Relaxed structures from a DFT study of gaseous Ru(CO)3(thf); name: tricarbonyl(tetrahydrofuran)ruthenium

They can include metastable forms and fragments. An ion may have rearranged or come apart. Learned potentials proposed many of the starting structures.

The neutral form of Ru(CO)3(thf) (7 C, 8 H, 4 O and 1 Ru atoms, singlet), relaxed in ωB97X-D3(BJ):
20
pbc="F F F"
Ru 0.205 -1.44 1.497
C 0.286 -2.714 2.821
O 0.297 -3.522 3.64
C 1.465 -2.463 0.496
O 2.375 -2.982 0.02
C 0.207 -0.097 2.85
O 0.424 0.686 3.665
C -1.128 1.755 -1.287
C 0.029 1.175 -2.106
C 0.237 -0.195 -1.47
O -0.224 -0.056 -0.103
C -0.807 1.25 0.111
H -2.092 1.346 -1.629
H -1.185 2.852 -1.331
H 0.931 1.795 -1.984
H -0.191 1.104 -3.18
H 1.286 -0.518 -1.449
H -0.371 -0.981 -1.946
H -1.681 1.12 0.763
H -0.065 1.884 0.624

The cation of Ru(CO)3(thf) (7 C, 8 H, 4 O and 1 Ru atoms, charge +1, doublet), relaxed in ωB97X-D3(BJ):
20
pbc="F F F"
Ru 0.387 -2.016 -0.363
C 0.955 -1.602 -2.232
O 1.287 -1.396 -3.289
C 0.741 -3.851 -0.696
O 0.953 -4.947 -0.896
C -0.169 -2.491 1.494
O -0.483 -2.787 2.535
C -0.908 2.204 -0.195
C 0.067 2.179 0.986
C 0.165 0.695 1.301
O -0.007 0.035 0.007
C -0.489 0.983 -0.997
H -0.841 3.126 -0.789
H -1.947 2.098 0.153
H -0.287 2.757 1.85
H 1.051 2.575 0.689
H -0.648 0.353 1.962
H 1.136 0.384 1.711
H -1.309 0.502 -1.548
H 0.347 1.199 -1.683

The anion of Ru(CO)3(thf) (7 C, 8 H, 4 O and 1 Ru atoms, charge -1, doublet), relaxed in ωB97X-D3(BJ):
20
pbc="F F F"
Ru 0.961 -0.864 1.32
C -0.642 -1.757 1.404
O -1.628 -2.382 1.513
C 1.98 -2.342 0.773
O 2.526 -3.37 0.628
C 0.965 -0.309 3.114
O 0.946 -0.197 4.281
C -1.431 1.026 -0.646
C -0.785 0.073 -1.682
C 0.702 0.444 -1.632
O 0.909 0.975 -0.323
C -0.233 1.791 -0.059
H -1.937 0.45 0.141
H -2.162 1.714 -1.1
H -1.203 0.194 -2.694
H -0.915 -0.972 -1.369
H 0.945 1.228 -2.38
H 1.381 -0.409 -1.751
H -0.283 1.939 1.027
H -0.097 2.769 -0.566

The neutral form of Ru(CO)2(thf) (6 C, 8 H, 3 O and 1 Ru atoms, singlet), relaxed in ωB97X-D3(BJ):
18
pbc="F F F"
Ru 1.455 -0.643 -1.356
C 2.79 -0.459 -2.586
O 3.634 -0.354 -3.366
C 1.443 1.138 -1.284
O 1.411 2.297 -1.215
C -0.49 0.58 1.518
C -1.535 0.613 0.376
C -1.423 -0.768 -0.275
O -0.086 -1.217 0.045
C 0.13 -0.816 1.418
H -0.939 0.743 2.508
H 0.276 1.353 1.363
H -1.29 1.401 -0.35
H -2.556 0.795 0.742
H -1.516 -0.769 -1.368
H -2.131 -1.493 0.161
H -0.385 -1.548 2.064
H 1.211 -0.853 1.604

The cation of Ru(CO)2(thf) (6 C, 8 H, 3 O and 1 Ru atoms, charge +1, doublet), relaxed in ωB97X-D3(BJ):
18
pbc="F F F"
Ru -2.116 0.759 -0.287
C -2.144 -0.145 -1.897
O -2.135 -0.712 -2.882
C -3.891 1.349 -0.658
O -4.945 1.701 -0.875
C 2.096 -0.021 0.013
C 1.644 -0.948 1.147
C 0.145 -1.031 0.925
O -0.215 0.3 0.414
C 0.99 1.021 -0.03
H 2.149 -0.569 -0.941
H 3.077 0.437 0.197
H 1.865 -0.503 2.13
H 2.117 -1.939 1.105
H -0.446 -1.204 1.834
H -0.126 -1.769 0.153
H 1.151 1.844 0.682
H 0.786 1.429 -1.031

The anion of Ru(CO)2(thf) (6 C, 8 H, 3 O and 1 Ru atoms, charge -1, doublet), relaxed in ωB97X-D3(BJ):
18
pbc="F F F"
Ru 0.389 -1.247 -1.618
C 1.159 -2.079 -3.026
O 1.786 -2.543 -3.912
C 1.86 -0.292 -1.207
O 2.897 0.263 -1.066
C 0.164 0.435 1.615
C -0.352 1.512 0.633
C -1.458 0.797 -0.154
O -1.166 -0.599 -0.045
C -0.677 -0.805 1.284
H 0.04 0.729 2.67
H 1.227 0.231 1.429
H 0.453 1.818 -0.049
H -0.741 2.406 1.147
H -1.472 1.039 -1.225
H -2.458 0.981 0.287
H -1.546 -0.904 1.965
H -0.104 -1.742 1.272
